Relaxed point defects in HfTiAl6 (P4/mmm)

Each is one defect in a periodic cell, named by the atoms that it adds and removes. Nearby atoms may have rearranged, and its site needn't be the most stable one. Unless it was free, the lattice is the bulk crystal's, which may come from another functional.

One Hf vacancy (Al48Hf7Ti8), relaxed in r2SCAN:
63
Lattice="-7.7484 -7.7484 0 0 7.7484 8.7136 -15.4969 15.4969 17.4272" pbc="T T T"
Al -5.982 -5.982 0
Hf -3.874 -3.874 0
Al -1.766 -1.766 0
Ti -1.93 1.93 4.336
Ti -9.678 -1.93 4.377
Al -7.748 0 4.388
Al -3.874 0 4.357
Ti -5.819 1.93 4.377
Al -3.874 3.874 4.357
Al 0 3.874 4.357
Al -7.748 -1.987 6.455
Al -11.625 -1.937 6.486
Al -9.736 0 6.455
Al -5.761 0 6.455
Al -3.872 1.937 6.486
Al -7.748 1.987 6.455
Al -5.811 3.876 6.486
Al -1.937 3.872 6.486
Al -9.515 1.766 8.714
Al -13.554 1.942 8.714
Hf -11.623 3.874 8.714
Hf -7.748 3.882 8.714
Al -9.691 5.806 8.714
Al -5.806 5.806 8.714
Hf -7.748 7.748 8.714
Hf -3.882 7.748 8.714
Al -13.56 3.872 10.941
Al -9.686 3.876 10.941
Al -11.621 5.811 10.941
Al -3.876 9.686 10.941
Al -7.748 5.811 10.953
Al -9.686 7.748 10.953
Al -5.811 7.748 10.953
Al -7.748 9.686 10.953
Ti -13.567 5.819 13.05
Al -11.623 7.748 13.07
Ti -9.678 9.678 13.091
Al -11.623 11.623 13.07
Al -7.748 11.623 13.07
Al -19.369 5.811 15.2
Al -15.497 5.811 15.188
Al -17.435 7.748 15.188
Al -13.559 7.748 15.188
Al -15.497 9.686 15.188
Al -11.625 9.686 15.2
Al -13.56 11.621 15.2
Al -9.686 11.625 15.2
Al -17.439 9.691 17.427
Hf -15.497 11.615 17.427
Al -13.731 13.731 17.427
Hf -11.615 15.497 17.427
Al -21.308 11.625 19.655
Al -17.434 11.621 19.655
Al -15.497 13.51 19.685
Al -19.373 13.56 19.655
Al -17.484 15.497 19.685
Al -13.51 15.497 19.685
Al -11.621 17.434 19.655
Al -15.497 17.484 19.685
Ti -21.316 13.567 21.805
Ti -17.427 13.567 21.763
Al -15.497 15.497 21.753
Ti -13.567 17.427 21.763

One Ti vacancy (Al48Hf8Ti7), relaxed in r2SCAN:
63
Lattice="-7.7484 -7.7484 0 0 7.7484 8.7136 -15.4969 15.4969 17.4272" pbc="T T T"
Al -1.937 -1.937 0
Al -5.811 -3.815 2.216
Al -0.06 1.937 2.216
Al -11.62 -3.872 4.357
Ti -9.686 -1.937 4.357
Ti -5.811 -1.93 4.357
Al -7.751 -0.002 4.357
Ti -5.811 1.937 4.357
Ti -1.944 1.937 4.357
Al -11.619 -1.941 6.475
Al -7.752 -1.933 6.475
Al -9.682 -0.004 6.475
Al -5.811 -0.003 6.488
Al -7.751 1.937 6.488
Al -3.872 1.937 6.488
Al -5.811 3.877 6.488
Al -1.941 3.878 6.475
Hf -11.629 0.006 8.695
Al -9.686 1.937 8.714
Hf -7.742 3.868 8.732
Al -9.686 5.811 8.714
Al -5.811 5.811 8.714
Al -13.56 3.877 10.939
Al -5.811 7.746 10.939
Al -7.751 9.686 10.939
Al -3.872 9.686 10.939
Al -9.689 3.878 10.952
Al -11.619 5.807 10.952
Al -7.752 5.815 10.952
Al -9.682 7.744 10.952
Al -15.499 3.877 13.07
Ti -17.434 5.811 13.07
Ti -13.56 5.805 13.07
Al -15.421 7.824 13.07
Al -11.699 7.824 13.07
Ti -9.679 9.686 13.07
Al -11.699 11.547 13.07
Al -19.367 5.815 15.189
Al -15.501 5.807 15.189
Al -17.438 7.744 15.189
Al -13.56 7.689 15.212
Al -15.557 9.686 15.212
Al -11.563 9.686 15.212
Al -9.682 11.627 15.189
Al -13.56 11.682 15.212
Hf -15.491 7.755 17.409
Al -17.434 9.686 17.427
Al -13.56 9.686 17.369
Hf -19.377 11.617 17.445
Hf -15.491 11.617 17.409
Hf -11.629 11.617 17.409
Al -13.56 13.56 17.427
Hf -15.491 15.503 17.445
Hf -11.629 15.503 17.445
Al -21.308 9.686 17.485
Al -13.56 15.437 19.643
Al -11.563 17.434 19.643
Al -17.43 11.627 19.666
Al -19.367 13.564 19.666
Al -15.501 13.556 19.666
Al -17.438 15.493 19.666
Al -19.369 15.495 21.784
Al -15.421 19.295 21.784

One Al vacancy (Al47Hf8Ti8), relaxed in r2SCAN:
63
Lattice="-7.7484 -7.7484 0 0 7.7484 8.7136 -15.4969 15.4969 17.4272" pbc="T T T"
Hf -7.712 -7.712 0
Hf -3.911 -3.911 0
Al -1.937 -1.937 0
Al -7.749 -3.873 4.354
Ti -9.686 -1.937 4.357
Ti -5.811 -1.937 4.357
Al -7.749 -0.001 4.36
Ti -1.937 1.937 4.357
Al -3.873 3.875 4.36
Al -11.62 -1.936 6.483
Al -7.751 -1.938 6.483
Al -9.686 -0.002 6.483
Al -5.811 0.003 6.476
Al -7.745 1.937 6.476
Al -3.878 1.937 6.476
Al -5.811 3.871 6.476
Al -1.936 3.877 6.483
Al -13.56 1.937 8.714
Al -9.667 1.937 8.714
Hf -7.712 3.838 8.714
Hf -11.619 3.878 8.714
Al -9.686 5.811 8.714
Al -5.811 5.793 8.714
Hf -7.752 7.745 8.714
Hf -3.871 7.745 8.714
Al -13.56 3.875 10.948
Al -9.686 3.877 10.944
Al -11.62 5.811 10.944
Al -7.751 5.812 10.944
Al -9.685 7.746 10.944
Al -5.811 7.748 10.948
Al -7.749 9.686 10.948
Al -3.873 9.686 10.948
Ti -17.434 5.811 13.07
Ti -13.56 5.811 13.07
Al -11.622 7.748 13.067
Ti -13.56 9.686 13.078
Ti -9.686 9.686 13.07
Ti -5.811 9.686 13.063
Al -7.749 11.624 13.074
Al -19.369 5.811 15.197
Al -15.499 5.812 15.197
Al -17.433 7.746 15.197
Al -13.56 7.748 15.192
Al -15.498 9.686 15.192
Al -11.622 9.686 15.192
Al -13.56 11.623 15.192
Al -9.686 11.625 15.197
Hf -19.407 7.785 17.427
Al -17.452 9.686 17.427
Hf -15.5 11.626 17.427
Al -13.56 13.578 17.427
Al -21.308 11.619 19.664
Al -17.433 11.625 19.657
Al -19.369 13.561 19.657
Al -15.499 13.559 19.657
Al -17.435 15.495 19.657
Al -13.56 15.5 19.664
Al -15.493 17.434 19.664
Al -11.626 17.434 19.664
Al -19.37 11.624 21.781
Al -19.37 15.496 21.787
Al -15.498 15.496 21.781
